Relaxed structures from a DFT study of interstitial H near the interface of Si3N4 on Si(001)

They can include metastable forms and reference structures, such as a clean host or a free molecule. Learned potentials proposed many of the starting structures, and made any amorphous part.

A periodic cell (H19N72Si163, net moment 1 μB), relaxed in r2SCAN:
254
Lattice="11.5491 0 0 0 11.5491 0 0.5542 0.4135 28.1478" pbc="T T T"
N 6.862 3.522 0.013
Si 6.566 8.949 0.038
N 11.401 5.024 0.089
N 6.562 10.637 0.119
H 0.108 5.987 0.273
N 4.039 3.923 0.459
N 4.161 0.222 0.569
Si 9.718 0.457 0.795
Si 9.922 4.554 0.974
Si 9.721 8.467 0.968
Si 2.481 3.454 1.141
Si 5.644 3.786 1.2
Si 2.553 11.515 1.233
Si 2.816 7.719 1.316
Si 5.649 11.41 1.408
Si 5.213 7.827 1.535
Si 9.969 2.366 2.216
Si 2.127 5.655 2.332
Si 9.769 6.386 2.368
Si 5.889 5.792 2.479
Si 9.632 10.204 2.479
Si 5.996 1.911 2.573
Si 2.166 9.63 2.568
Si 2.268 1.8 2.702
Si 5.716 9.672 2.921
Si 8.037 2.154 3.721
Si 0.184 6.045 3.689
Si 7.865 6.034 3.747
Si 0.201 2.142 3.786
Si 0.101 9.874 3.758
Si 3.978 5.75 3.86
Si 7.823 9.843 3.943
Si 4.147 1.921 4.051
Si 3.841 9.722 4.213
Si 0.183 4.103 5.108
Si 7.927 4.074 5.109
Si 0.166 7.915 5.128
Si 0.165 0.214 5.187
Si 7.892 0.263 5.223
Si 7.834 7.867 5.208
Si 4.049 3.92 5.292
Si 3.966 7.671 5.283
Si 4.003 0.111 5.489
Si 9.825 4.054 6.511
Si 9.786 7.826 6.51
Si 9.812 0.176 6.597
Si 2.067 4.024 6.559
Si 6.019 4.031 6.555
Si 2.042 7.809 6.569
Si 5.929 7.833 6.589
Si 2.007 0.195 6.686
Si 6.011 0.183 6.683
Si 9.806 2.148 7.913
Si 9.806 5.946 7.93
Si 2.117 9.722 7.908
Si 9.754 9.728 7.89
Si 2.047 2.147 7.984
Si 5.976 2.148 7.976
Si 2.058 5.925 7.955
Si 5.966 5.931 7.954
Si 5.969 9.752 7.969
Si 11.713 9.385 9.103
Si 4.011 2.167 9.297
Si 7.907 2.159 9.315
Si 11.687 2.247 9.33
Si 7.884 5.95 9.308
Si 11.709 5.94 9.327
Si 4.01 5.959 9.283
Si 7.879 9.738 9.341
Si 4.017 9.775 9.31
H 0.24 10.798 9.905
Si 4.019 0.197 10.591
Si 7.889 0.192 10.593
Si 4.001 4.082 10.686
Si 7.879 4.076 10.718
Si 11.719 4.101 10.75
Si 4.015 7.85 10.699
Si 7.867 7.819 10.738
Si 11.725 7.768 10.776
Si 11.717 0.531 10.87
Si 5.951 0.235 11.923
Si 2.158 0.26 12.022
Si 5.916 4.098 12.048
Si 9.749 11.706 12.019
Si 2.116 4.102 12.104
Si 9.795 4.09 12.093
Si 5.916 7.839 12.104
Si 9.784 7.797 12.114
Si 2.127 7.851 12.128
Si 5.882 2.142 13.319
Si 9.792 2.095 13.299
Si 2.071 9.873 13.337
Si 5.976 9.883 13.277
Si 2.169 2.151 13.399
Si 9.799 9.768 13.365
Si 5.881 5.925 13.566
Si 9.799 5.933 13.599
Si 2.146 5.952 13.611
Si 11.729 2.042 14.604
Si 7.84 2.052 14.554
Si 4.048 10.041 14.577
Si 7.861 9.757 14.681
Si 11.709 9.797 14.724
Si 4.047 2.227 14.824
Si 7.809 5.865 14.927
Si 11.763 5.942 14.991
Si 4.03 5.947 15.127
Si 7.85 11.738 15.93
Si 4.126 8.242 15.982
Si 11.643 11.744 16.03
Si 4.018 0.298 16.135
Si 7.863 3.771 16.096
Si 11.722 3.809 16.107
Si 7.771 7.886 16.151
Si 11.842 7.993 16.252
Si 4.009 3.833 16.598
H 9.611 9.804 17.137
Si 9.682 0.696 17.292
Si 9.8 3.172 17.288
Si 9.741 8.315 17.312
Si 2.363 8.695 17.404
Si 6.032 11.716 17.396
Si 1.996 11.802 17.406
Si 5.911 8.548 17.476
Si 6.176 3.241 17.656
Si 1.817 3.325 17.738
N 6.078 10.149 18.195
N 2.114 10.261 18.266
N 6.286 1.568 18.459
N 1.634 1.654 18.487
N 2.776 7.447 18.555
N 5.662 7.39 18.748
H 6.387 6.678 18.805
N 9.815 4.013 18.878
N 1.347 4.541 18.945
H 11.59 7.19 18.906
H 6.814 10.113 18.912
N 6.66 4.354 18.957
N 4.029 5.113 19.444
Si 4.187 6.846 19.415
N 11.135 9.9 19.445
Si 9.93 11.165 19.407
Si 1.36 7.343 19.547
Si 9.826 8.722 19.617
Si 8.237 4.08 19.676
Si 11.342 4.261 19.762
Si 1.247 10.16 19.798
Si 0.789 1.378 20.054
N 8.752 10.085 20.127
N 10.675 0.88 20.231
Si 6.428 1.696 20.218
Si 5.381 4.315 20.198
Si 2.481 4.906 20.27
H 10.054 1.662 20.409
N 7.838 2.627 20.613
N 1.637 8.744 20.556
N 5.119 2.716 20.705
N 0.513 2.936 20.658
N 1.754 6.344 20.825
N 1.596 11.546 20.813
H 4.013 10.265 20.868
N 9.304 7.766 20.987
H 6.136 8.669 21.036
N 8.403 5.056 21.093
N 4.166 7.185 21.191
N 10.963 5.076 21.274
N 6.002 0.567 21.502
Si 2.588 7.738 21.535
H 6.527 5.806 21.616
Si 8.356 9.22 21.602
N 5.791 5.113 21.677
Si 9.607 6.157 21.686
N 6.63 9.222 21.737
N 3.1 4.383 21.816
N 3.998 10.402 21.881
Si 11.259 3.494 22.046
Si 8.311 3.594 21.995
Si 4.896 1.801 22.155
Si 4.293 5.715 22.219
Si 2.663 11.48 22.231
Si 5.71 10.577 22.289
N 3.182 1.581 22.361
N 9.795 2.781 22.381
H 11.603 8.768 22.488
Si 2.515 3.112 22.835
H 11.034 11.57 22.797
N 11.316 7.975 23.05
N 2.42 8.084 23.121
N 0.831 3.042 23.215
N 8.973 9.54 23.232
N 9.298 6.42 23.42
N 8 3.808 23.707
N 5.45 2.035 23.814
Si 9.827 8.086 23.832
N 2.109 10.842 23.808
N 10.901 11.523 23.808
N 8.231 0.944 23.854
Si 9.114 2.414 23.901
N 4.223 5.952 23.922
Si 1.113 7.433 23.936
N 6.061 10.824 24
N 1.363 5.79 24.091
H 4.445 7.921 24.241
Si 9.238 11.081 24.176
Si 2.679 9.251 24.322
Si 6.597 0.883 24.441
N 3.089 3.53 24.375
H 0.6 5.276 24.521
Si 8.398 5.326 24.478
Si 2.83 5.204 24.748
N 4.313 8.823 24.691
Si 11.993 2.742 24.837
Si 0.807 11.54 24.772
N 7.048 6.3 24.885
Si 5.501 5.639 25.02
N 10.286 2.508 25.071
Si 4.474 2.796 25.067
N 1.415 8.435 25.331
Si 5.569 9.77 25.284
N 1.302 1.485 25.53
N 10.107 8.396 25.555
N 5.246 4.138 25.79
N 11.954 4.084 25.898
N 8.818 10.836 25.853
N 9.122 4.884 26.009
N 11.893 10.715 26.145
N 6.585 1.008 26.185
Si 10.314 3.722 26.247
N 3.932 1.729 26.311
N 6.992 8.839 26.278
Si 11.671 9.036 26.263
Si 6.775 7.075 26.444
Si 8.828 9.224 26.353
N 2.818 5.337 26.488
N 4.757 10.578 26.519
N 5.2 6.517 26.573
Si 2.313 1.714 26.936
Si 5.044 0.633 26.997
H 4.047 10.036 26.993
Si 8.01 11.937 27.028
Si 4.447 5.059 27.07
Si 1.42 4.573 27.158
H 10.271 3.256 27.63
Si 8.587 5.079 27.676
N 7.799 6.581 27.687
Si 12.004 11.076 27.824
N 9.042 1.328 27.896
N 2.059 3.177 27.934
H 2.988 8.32 28.034
N 11.61 9.247 28.029
N 2.044 11.88 27.99
H 7.759 2.969 28.102
H 8.394 7.309 28.072
N 8.849 9 28.062

A periodic cell (H19N72Si163, charge -1), relaxed in r2SCAN:
254
Lattice="11.5491 0 0 0 11.5491 0 0.5542 0.4135 28.1478" pbc="T T T"
N 6.862 3.536 0.017
Si 6.567 8.949 0.046
N 11.403 5.03 0.086
N 6.56 10.637 0.116
H 0.125 5.985 0.288
N 4.042 3.938 0.462
N 4.161 0.218 0.568
Si 9.717 0.457 0.8
Si 9.926 4.559 0.98
Si 9.722 8.468 0.974
Si 2.484 3.463 1.146
Si 5.646 3.802 1.21
Si 2.553 11.519 1.238
Si 2.818 7.728 1.329
Si 5.651 11.415 1.409
Si 5.214 7.834 1.545
Si 9.971 2.37 2.217
Si 2.131 5.668 2.349
Si 9.773 6.39 2.378
Si 5.891 5.81 2.509
Si 9.635 10.205 2.485
Si 5.998 1.919 2.563
Si 2.168 9.64 2.58
Si 2.273 1.806 2.702
Si 5.724 9.679 2.928
Si 8.033 2.164 3.716
Si 0.189 6.059 3.706
Si 0.207 2.151 3.786
Si 7.877 6.054 3.778
Si 0.104 9.887 3.773
Si 3.974 5.777 3.892
Si 4.158 1.934 4.044
Si 7.829 9.851 3.958
Si 3.848 9.736 4.222
Si 0.181 4.107 5.111
Si 7.928 4.074 5.111
Si 0.169 7.929 5.149
Si 0.162 0.231 5.196
Si 7.893 0.28 5.221
Si 4.055 3.926 5.296
Si 3.958 7.704 5.328
Si 7.866 7.89 5.252
Si 4.015 0.132 5.485
Si 9.82 4.061 6.51
Si 9.801 0.178 6.598
Si 2.072 4.032 6.554
Si 6.023 4.035 6.565
Si 5.941 7.841 6.612
Si 2.027 7.853 6.621
Si 9.82 7.862 6.571
Si 2.023 0.216 6.675
Si 6.016 0.186 6.688
Si 9.811 2.153 7.911
Si 9.822 5.94 7.938
Si 5.979 2.148 7.984
Si 2.039 2.159 7.986
Si 2.077 5.923 7.955
Si 5.979 5.932 7.975
Si 2.095 9.791 7.965
Si 5.982 9.76 7.99
Si 9.818 9.778 7.962
Si 4.008 2.157 9.299
Si 7.913 2.152 9.321
Si 0.183 5.877 9.305
Si 4.016 5.969 9.296
Si 7.903 5.955 9.322
Si 0.198 9.812 9.319
Si 4.027 9.767 9.317
Si 11.684 2.16 9.351
Si 7.897 9.736 9.352
H 10.06 7.877 9.577
Si 11.419 7.828 10.537
Si 4.014 0.184 10.599
Si 7.889 0.183 10.605
Si 11.731 0.196 10.629
Si 3.995 4.075 10.684
Si 7.879 4.07 10.719
Si 3.954 7.848 10.726
Si 11.728 4.055 10.752
Si 7.858 7.819 10.758
Si 5.949 0.22 11.927
Si 2.107 0.198 11.972
Si 5.911 4.086 12.048
Si 1.972 7.814 12.039
Si 9.803 11.664 11.964
Si 2.114 4.084 12.112
Si 9.799 4.075 12.096
Si 5.882 7.827 12.087
Si 9.74 7.769 12.17
Si 5.881 2.125 13.316
Si 9.809 2.055 13.264
Si 2.064 9.813 13.3
Si 5.96 9.862 13.277
Si 2.152 2.102 13.359
Si 9.789 9.758 13.374
Si 5.863 5.918 13.56
Si 9.794 5.907 13.627
Si 2.133 5.967 13.58
Si 7.855 2.018 14.528
Si 11.73 2.02 14.595
Si 4.024 10.017 14.561
Si 7.848 9.744 14.679
Si 11.714 9.778 14.71
Si 4.028 2.191 14.799
Si 7.792 5.838 14.927
Si 11.772 5.918 14.989
Si 4.004 5.922 15.109
Si 7.839 11.72 15.928
Si 4.114 8.219 15.968
Si 11.645 11.72 16.021
Si 4.011 0.273 16.125
Si 7.861 3.736 16.08
Si 11.723 3.789 16.099
Si 7.763 7.866 16.146
Si 11.838 7.975 16.244
Si 3.999 3.808 16.573
H 9.607 9.787 17.142
Si 9.681 0.676 17.281
Si 9.798 3.151 17.278
Si 9.736 8.296 17.304
Si 2.356 8.677 17.396
Si 6.021 11.698 17.391
Si 1.993 11.786 17.401
Si 5.901 8.53 17.463
Si 6.169 3.211 17.643
Si 1.815 3.307 17.73
N 6.068 10.13 18.189
N 2.113 10.246 18.266
N 6.279 1.544 18.463
N 1.632 1.638 18.488
N 2.772 7.435 18.557
N 5.66 7.377 18.747
H 6.378 6.658 18.789
N 9.813 3.995 18.874
N 6.657 4.333 18.945
N 1.345 4.526 18.943
H 11.583 7.179 18.913
H 6.812 10.092 18.896
N 4.026 5.102 19.443
Si 4.183 6.835 19.409
N 11.132 9.889 19.447
Si 9.928 11.155 19.398
Si 1.357 7.333 19.546
Si 9.823 8.71 19.609
Si 8.234 4.064 19.667
Si 11.339 4.247 19.755
Si 1.246 10.147 19.793
Si 0.786 1.365 20.049
N 8.749 10.075 20.122
N 10.672 0.866 20.231
Si 6.423 1.684 20.214
Si 5.38 4.303 20.187
Si 2.478 4.894 20.264
H 10.052 1.652 20.396
N 7.834 2.616 20.613
N 1.632 8.733 20.559
N 5.115 2.707 20.703
N 0.51 2.923 20.657
N 1.751 6.332 20.824
N 1.593 11.533 20.813
H 4.009 10.249 20.87
N 9.303 7.759 20.987
H 6.14 8.672 21.026
N 8.401 5.046 21.084
N 4.163 7.174 21.189
N 10.96 5.066 21.268
N 6 0.56 21.505
Si 2.585 7.725 21.533
H 6.524 5.798 21.604
Si 8.357 9.214 21.597
N 5.791 5.103 21.668
Si 9.603 6.148 21.679
N 6.63 9.216 21.736
N 3.098 4.374 21.814
N 3.996 10.394 21.882
Si 11.257 3.486 22.042
Si 8.307 3.586 21.99
Si 4.894 1.795 22.154
Si 4.293 5.704 22.211
Si 2.66 11.471 22.228
Si 5.709 10.57 22.288
N 3.179 1.573 22.363
N 9.793 2.775 22.38
H 11.602 8.757 22.479
Si 2.513 3.105 22.834
H 11.034 11.567 22.798
N 11.316 7.971 23.052
N 2.42 8.077 23.12
N 0.828 3.039 23.215
N 8.973 9.537 23.23
N 9.297 6.414 23.416
N 7.998 3.804 23.704
N 5.449 2.032 23.814
Si 9.825 8.082 23.829
N 2.108 10.836 23.808
N 10.901 11.52 23.808
N 8.23 0.941 23.853
Si 9.113 2.411 23.9
N 4.225 5.945 23.916
Si 1.112 7.429 23.936
N 6.061 10.82 23.999
N 1.363 5.786 24.091
H 4.446 7.92 24.235
Si 9.237 11.077 24.175
Si 2.678 9.246 24.32
Si 6.596 0.879 24.44
N 3.088 3.526 24.374
H 0.601 5.272 24.524
Si 8.398 5.322 24.475
Si 2.831 5.2 24.744
N 4.313 8.819 24.69
Si 11.992 2.741 24.838
Si 0.808 11.537 24.773
N 7.049 6.296 24.882
Si 5.501 5.637 25.017
N 10.284 2.507 25.07
Si 4.473 2.793 25.067
N 1.414 8.431 25.331
Si 5.569 9.766 25.284
N 1.302 1.483 25.53
N 10.105 8.394 25.553
N 5.244 4.136 25.79
N 11.953 4.081 25.9
N 8.817 10.834 25.851
N 9.122 4.883 26.006
N 11.895 10.713 26.146
N 6.585 1.006 26.184
Si 10.312 3.72 26.248
N 3.932 1.727 26.311
N 6.991 8.837 26.276
Si 11.671 9.035 26.265
Si 6.776 7.074 26.44
Si 8.826 9.222 26.354
N 2.819 5.338 26.484
N 4.755 10.576 26.514
N 5.2 6.517 26.567
Si 2.314 1.715 26.939
Si 5.044 0.63 26.998
H 4.054 10.031 26.998
Si 8.01 11.936 27.028
Si 4.447 5.062 27.07
Si 1.422 4.574 27.158
H 10.264 3.253 27.63
Si 8.592 5.084 27.677
N 7.802 6.584 27.681
Si 12.003 11.077 27.826
N 9.043 1.326 27.894
N 2.065 3.18 27.933
H 2.992 8.327 28.045
N 11.609 9.247 28.029
N 2.044 11.881 27.992
H 7.754 2.981 28.112
H 8.39 7.314 28.073
N 8.849 9.002 28.063

A periodic cell (H19N72Si163, charge -1), relaxed in r2SCAN:
254
Lattice="11.5491 0 0 0 11.5491 0 0.5542 0.4135 28.1478" pbc="T T T"
N 6.861 3.534 0.022
N 11.398 5.034 0.081
Si 6.566 8.952 0.05
N 6.556 10.64 0.117
H 0.127 5.985 0.293
N 4.042 3.941 0.458
N 4.159 0.222 0.569
Si 9.714 0.459 0.804
Si 9.924 4.564 0.981
Si 9.72 8.468 0.975
Si 2.485 3.468 1.145
Si 5.642 3.805 1.212
Si 2.55 11.52 1.24
Si 2.817 7.726 1.321
Si 5.648 11.416 1.414
Si 5.211 7.83 1.542
Si 9.968 2.376 2.217
Si 2.123 5.67 2.345
Si 9.771 6.394 2.381
Si 5.894 5.811 2.512
Si 9.632 10.206 2.485
Si 5.989 1.926 2.573
Si 2.164 9.634 2.573
Si 2.272 1.813 2.7
Si 5.72 9.674 2.926
Si 8.028 2.18 3.719
Si 0.188 6.077 3.712
Si 0.209 2.166 3.782
Si 7.876 6.072 3.787
Si 0.103 9.878 3.766
Si 3.968 5.771 3.882
Si 7.825 9.843 3.954
Si 4.146 1.929 4.059
Si 3.842 9.731 4.217
Si 0.176 4.124 5.113
Si 7.935 4.093 5.12
Si 0.171 0.233 5.164
Si 7.886 0.28 5.196
Si 0.13 7.937 5.169
Si 4.046 3.929 5.301
Si 3.95 7.695 5.316
Si 7.893 7.899 5.274
Si 4.005 0.117 5.497
Si 9.809 0.225 6.536
Si 9.827 4.093 6.534
Si 2.06 4.032 6.563
Si 6.021 4.03 6.56
Si 2.016 7.843 6.603
Si 5.937 7.834 6.589
Si 9.814 8.003 6.644
Si 2.005 0.196 6.686
Si 6.019 0.18 6.684
Si 9.811 2.16 7.898
Si 9.813 6.007 7.917
Si 5.977 2.144 7.98
Si 2.035 2.15 7.985
Si 2.05 5.933 7.959
Si 5.971 5.931 7.959
Si 5.959 9.74 7.973
Si 2.074 9.754 7.973
Si 9.802 10.054 8.15
H 9.785 11.412 9.126
Si 4.006 2.147 9.292
Si 7.913 2.133 9.309
Si 11.68 2.131 9.342
Si 7.896 5.936 9.307
Si 11.701 5.921 9.332
Si 4.007 5.954 9.284
Si 4.016 9.777 9.303
Si 0.221 9.713 9.39
Si 7.825 9.703 9.375
Si 4.018 0.183 10.604
Si 7.898 0.166 10.589
Si 11.717 0.16 10.622
Si 11.716 4.045 10.73
Si 3.998 4.065 10.678
Si 7.878 4.052 10.704
Si 4.012 7.844 10.698
Si 7.851 7.788 10.75
Si 11.742 7.788 10.756
Si 5.958 0.23 11.919
Si 2.102 0.209 11.96
Si 5.915 4.08 12.041
Si 9.799 11.657 11.957
Si 2.109 4.073 12.095
Si 9.796 4.058 12.083
Si 2.123 7.82 12.133
Si 5.908 7.819 12.112
Si 9.794 7.778 12.103
Si 9.806 2.043 13.261
Si 5.875 2.123 13.316
Si 2.078 9.854 13.329
Si 5.973 9.872 13.273
Si 2.153 2.099 13.358
Si 9.795 9.754 13.353
Si 2.145 5.921 13.607
Si 5.874 5.904 13.566
Si 9.801 5.909 13.586
Si 7.853 2.016 14.523
Si 11.728 2.019 14.589
Si 4.047 10.014 14.574
Si 7.859 9.733 14.673
Si 11.71 9.772 14.711
Si 4.027 2.196 14.799
Si 7.811 5.84 14.917
Si 11.761 5.918 14.984
Si 4.025 5.916 15.126
Si 7.849 11.715 15.92
Si 4.122 8.216 15.978
Si 11.644 11.72 16.018
Si 4.014 0.276 16.126
Si 7.87 3.736 16.074
Si 11.721 3.785 16.096
Si 7.769 7.862 16.145
Si 11.841 7.973 16.244
Si 3.999 3.802 16.579
H 9.612 9.784 17.139
Si 9.683 0.674 17.281
Si 9.8 3.149 17.279
Si 9.74 8.294 17.305
Si 2.359 8.676 17.398
Si 6.03 11.696 17.387
Si 1.993 11.784 17.399
Si 5.909 8.526 17.468
Si 6.176 3.216 17.64
Si 1.813 3.307 17.73
N 6.076 10.129 18.186
N 2.112 10.244 18.264
N 6.286 1.547 18.456
N 1.63 1.637 18.484
N 2.775 7.434 18.557
H 6.384 6.661 18.803
N 5.664 7.377 18.752
N 9.814 3.995 18.872
N 6.659 4.335 18.944
N 1.346 4.526 18.941
H 11.586 7.179 18.91
H 6.817 10.094 18.898
N 4.027 5.102 19.44
Si 4.186 6.835 19.412
N 11.133 9.887 19.445
Si 9.929 11.153 19.398
Si 1.359 7.332 19.547
Si 9.824 8.709 19.611
Si 8.236 4.065 19.667
Si 11.339 4.247 19.755
Si 1.246 10.147 19.794
Si 0.786 1.364 20.048
N 8.75 10.074 20.121
N 10.672 0.865 20.229
Si 6.425 1.684 20.212
Si 5.381 4.302 20.186
Si 2.479 4.894 20.264
H 10.052 1.65 20.4
N 7.834 2.617 20.611
N 1.635 8.732 20.558
N 5.115 2.705 20.698
N 0.51 2.922 20.655
N 1.752 6.331 20.824
N 1.595 11.533 20.811
H 4.011 10.255 20.868
N 9.303 7.758 20.986
H 6.139 8.671 21.027
N 8.402 5.046 21.084
N 4.164 7.174 21.189
N 10.96 5.066 21.267
N 6.001 0.56 21.501
Si 2.586 7.725 21.535
H 6.527 5.793 21.605
Si 8.357 9.214 21.598
N 5.791 5.101 21.666
Si 9.604 6.148 21.681
N 6.63 9.216 21.735
N 3.1 4.372 21.812
N 3.997 10.395 21.881
Si 11.257 3.485 22.041
Si 8.308 3.585 21.99
Si 4.895 1.794 22.152
Si 4.294 5.703 22.212
Si 2.661 11.471 22.229
Si 5.71 10.571 22.289
N 3.18 1.573 22.36
N 9.793 2.774 22.378
H 11.602 8.764 22.488
Si 2.513 3.105 22.834
H 11.033 11.566 22.798
N 11.315 7.971 23.05
N 2.419 8.078 23.12
N 0.829 3.038 23.214
N 8.973 9.537 23.229
N 9.298 6.413 23.416
N 7.999 3.804 23.702
N 5.449 2.032 23.811
Si 9.825 8.082 23.831
N 2.107 10.837 23.806
N 10.901 11.519 23.808
N 8.23 0.941 23.852
Si 9.113 2.411 23.9
N 4.224 5.945 23.914
Si 1.111 7.43 23.937
N 6.06 10.821 23.998
N 1.363 5.786 24.088
H 4.446 7.921 24.236
Si 9.236 11.078 24.177
Si 2.677 9.247 24.322
Si 6.596 0.88 24.441
N 3.089 3.527 24.372
H 0.602 5.272 24.525
Si 8.397 5.322 24.476
Si 2.831 5.201 24.744
N 4.312 8.821 24.689
Si 11.992 2.742 24.838
Si 0.807 11.538 24.774
N 7.049 6.298 24.879
Si 5.501 5.638 25.016
N 10.285 2.508 25.068
Si 4.474 2.793 25.067
N 1.412 8.433 25.331
Si 5.569 9.767 25.286
N 1.303 1.485 25.529
N 10.103 8.396 25.554
N 5.244 4.138 25.787
N 11.951 4.083 25.899
N 8.815 10.835 25.851
N 9.119 4.88 26.007
N 11.895 10.714 26.146
N 6.584 1.008 26.183
Si 10.311 3.719 26.249
N 3.932 1.728 26.31
N 6.989 8.839 26.273
Si 11.67 9.037 26.267
Si 6.775 7.077 26.439
Si 8.823 9.223 26.355
N 2.818 5.339 26.482
N 4.752 10.579 26.513
N 5.199 6.52 26.562
Si 2.313 1.717 26.94
Si 5.044 0.631 27
H 4.054 10.032 27
Si 8.008 11.938 27.03
Si 4.446 5.065 27.068
Si 1.42 4.577 27.158
H 10.267 3.251 27.63
Si 8.59 5.083 27.68
N 7.801 6.584 27.678
Si 12.001 11.079 27.828
N 9.043 1.328 27.893
N 2.064 3.183 27.932
H 2.993 8.321 28.036
N 11.606 9.248 28.029
N 2.043 11.883 27.991
H 7.754 2.98 28.12
H 8.386 7.313 28.075
N 8.846 9.003 28.063
